Relaxed structures: R-3m RbTmS2(10-11) on P42/mnm ZnF2(100)

2 cells of RbTmS2(10-11) on 4 of ZnF2(100), with [01-1-1] along [01-2]; the film is strained by −0.4% and −3.8% in the plane and +0.4% along its normal. The learned potential PET-MAD placed the film on the substrate, for up to three pairs of terminations. DFT then relaxed up to 6 Å on each side of the interface, with the rest of the substrate held and the rest of the film rigid, and the same atoms of each slab alone.

The interface (64 F, 12 Rb, 24 S, 12 Tm and 32 Zn atoms), relaxed in r2SCAN+rVV10:
144
Lattice="6.264 4.683 0 -6.264 4.683 0 0 0 53.76" pbc="T T F"
F -0.003 1.725 6.745
F -3.135 6.408 6.745
F -0.003 6.407 6.745
F 3.129 6.407 6.745
Zn -1.568 2.306 7.719
Zn 1.564 2.306 7.719
Zn -1.568 6.989 7.719
Zn 1.564 6.989 7.719
F -3.133 3.37 8.595
F -0.001 3.37 8.595
F 3.131 3.37 8.595
F -0.001 8.053 8.595
F -4.697 5.656 9.209
F -1.565 5.656 9.209
F 1.568 5.656 9.209
F 4.699 5.656 9.209
Zn 0.001 0.006 10.094
Zn -3.131 4.689 10.094
Zn 0.001 4.689 10.094
Zn 3.133 4.689 10.094
F -4.696 3.748 10.997
F -1.564 3.748 10.997
F 1.568 3.748 10.997
F 4.7 3.748 10.997
F 0 1.41 11.532
F -3.132 6.093 11.532
F 0 6.093 11.532
F 3.132 6.093 11.532
Zn -1.566 2.342 12.438
Zn 1.566 2.341 12.438
Zn -1.566 7.024 12.438
Zn 1.566 7.024 12.438
F -3.132 3.265 13.362
F 0 3.265 13.362
F 3.132 3.265 13.362
F 0 7.948 13.362
F -4.698 5.606 13.856
F -1.566 5.606 13.856
F 1.566 5.606 13.856
F 4.698 5.606 13.856
Zn 0 0 14.78
Zn -3.132 4.683 14.78
Zn 0 4.683 14.78
Zn 3.132 4.683 14.78
F -4.698 3.76 15.703
F -1.566 3.76 15.703
F 1.566 3.76 15.703
F 4.698 3.76 15.703
F 0 1.418 16.198
F -3.132 6.101 16.198
F 0 6.101 16.198
F 3.132 6.101 16.198
Zn -1.566 2.342 17.121
Zn 1.566 2.341 17.121
Zn -1.566 7.024 17.121
Zn 1.566 7.024 17.121
F -3.132 3.265 18.045
F 0 3.265 18.045
F 3.132 3.265 18.045
F 0 7.948 18.045
F -4.698 5.606 18.539
F -1.566 5.606 18.539
F 1.566 5.606 18.539
F 4.698 5.606 18.539
Zn 0 0 19.463
Zn -3.132 4.683 19.463
Zn 0 4.683 19.463
Zn 3.132 4.683 19.463
F -4.726 3.694 20.328
F -1.523 3.681 20.326
F 1.546 3.726 20.345
F 4.708 3.731 20.275
F -3.198 6.021 20.923
F 3.153 6.015 20.94
F 0.048 1.337 21.025
F -0.034 6.038 21.016
Zn -1.686 7.139 21.735
Zn -1.519 2.24 21.833
Zn 1.573 7.031 21.793
Zn 1.582 2.395 21.886
F -3.03 3.38 22.4
F 3.077 3.364 22.613
F -0.09 8.046 22.624
F 0.002 3.345 22.776
F 1.638 5.615 23.27
F -1.765 5.922 23.292
F -4.762 5.735 23.552
F 4.689 5.733 23.57
Zn -0.155 5.019 23.86
Zn -3.187 4.585 23.974
Zn -0.001 9.004 24.307
F 1.759 7.935 24.402
F -1.589 4.022 24.845
Zn 3.013 5.775 24.757
F 2.969 3.867 25.563
F 0.417 5.573 25.638
Rb 0.481 2.638 25.742
S -0.077 8.982 26.52
S 3.267 6.714 26.76
Tm 0.673 6.54 27.538
Tm 3.724 4.198 27.576
S -1.855 6.471 28.427
S 1.231 4.112 28.518
Rb 1.332 1.028 29.139
Rb -1.838 3.449 29.233
S 4.468 5.047 30.049
S 1.327 7.38 30.034
Tm 1.94 4.946 30.995
Tm -1.2 7.286 30.964
S 2.528 2.464 31.9
S -0.604 4.806 31.9
Rb -0.558 1.837 32.678
Rb -3.69 4.178 32.678
S 2.621 5.894 33.456
S -0.511 8.236 33.456
Tm 3.199 3.399 34.39
Tm 0.067 5.741 34.39
S 0.648 3.243 35.324
S -2.484 5.584 35.324
Rb -2.438 2.615 36.102
Rb -5.57 4.957 36.102
S 3.873 4.331 36.88
S 0.741 6.673 36.88
Tm 1.318 4.178 37.814
Tm -1.814 6.519 37.814
S 1.899 1.68 38.748
S -1.233 4.021 38.748
Rb -1.187 1.052 39.526
Rb -4.319 3.394 39.526
S 1.992 5.11 40.304
S -1.14 7.451 40.304
Tm 2.588 2.629 41.281
Tm -0.558 4.958 41.274
S -0.003 2.429 42.142
S -3.15 4.783 42.144
Rb 3.113 6.431 43.174
Rb 0.058 8.752 43.177
S 3.241 3.387 43.926
S 0.043 5.708 43.859
Tm 0.572 3.162 44.625
Tm -2.577 5.448 44.65
S -1.803 3.189 45.767
S -4.938 5.604 45.811
Rb 4.668 4.906 46.822

The strained slab of R-3m RbTmS2(10-11) alone (12 Rb, 24 S and 12 Tm atoms), relaxed in r2SCAN+rVV10:
48
Lattice="6.264 4.683 0 -6.264 4.683 0 0 0 34.56" pbc="T T F"
Rb -0.216 2.527 6.657
S 3.115 6.52 7.703
S -0.033 8.908 7.72
Tm 3.895 4.312 8.877
Tm 0.776 6.699 8.857
S 1.251 4.112 9.552
S -1.819 6.478 9.619
Rb 1.372 1.048 10.246
Rb -1.84 3.423 10.266
S 4.466 5.047 11.297
S 1.35 7.375 11.296
Tm 1.9 4.879 12.158
Tm -1.222 7.231 12.158
S 2.507 2.413 13.078
S -0.625 4.754 13.078
Rb -0.579 1.785 13.856
Rb -3.711 4.127 13.856
S 2.6 5.843 14.633
S -0.532 8.184 14.633
Tm 3.177 3.348 15.567
Tm 0.045 5.689 15.567
S 0.626 3.191 16.502
S -2.506 5.532 16.502
Rb -2.46 2.564 17.28
Rb -5.592 4.905 17.28
S 3.851 4.28 18.058
S 0.719 6.621 18.058
Tm 1.297 4.126 18.991
Tm -1.835 6.468 18.991
S 1.877 1.628 19.926
S -1.255 3.97 19.926
Rb -1.209 1.001 20.704
Rb -4.341 3.342 20.704
S 1.97 5.058 21.482
S -1.162 7.4 21.482
Tm 2.567 2.577 22.459
Tm -0.579 4.907 22.452
S -0.024 2.377 23.319
S -3.172 4.731 23.321
Rb 3.091 6.38 24.352
Rb 0.036 8.7 24.355
S 0.022 5.656 25.037
S 3.219 3.335 25.104
Tm 0.55 3.11 25.802
Tm -2.599 5.397 25.828
S -1.825 3.138 26.945
S -4.96 5.553 26.988
Rb 4.646 4.854 28
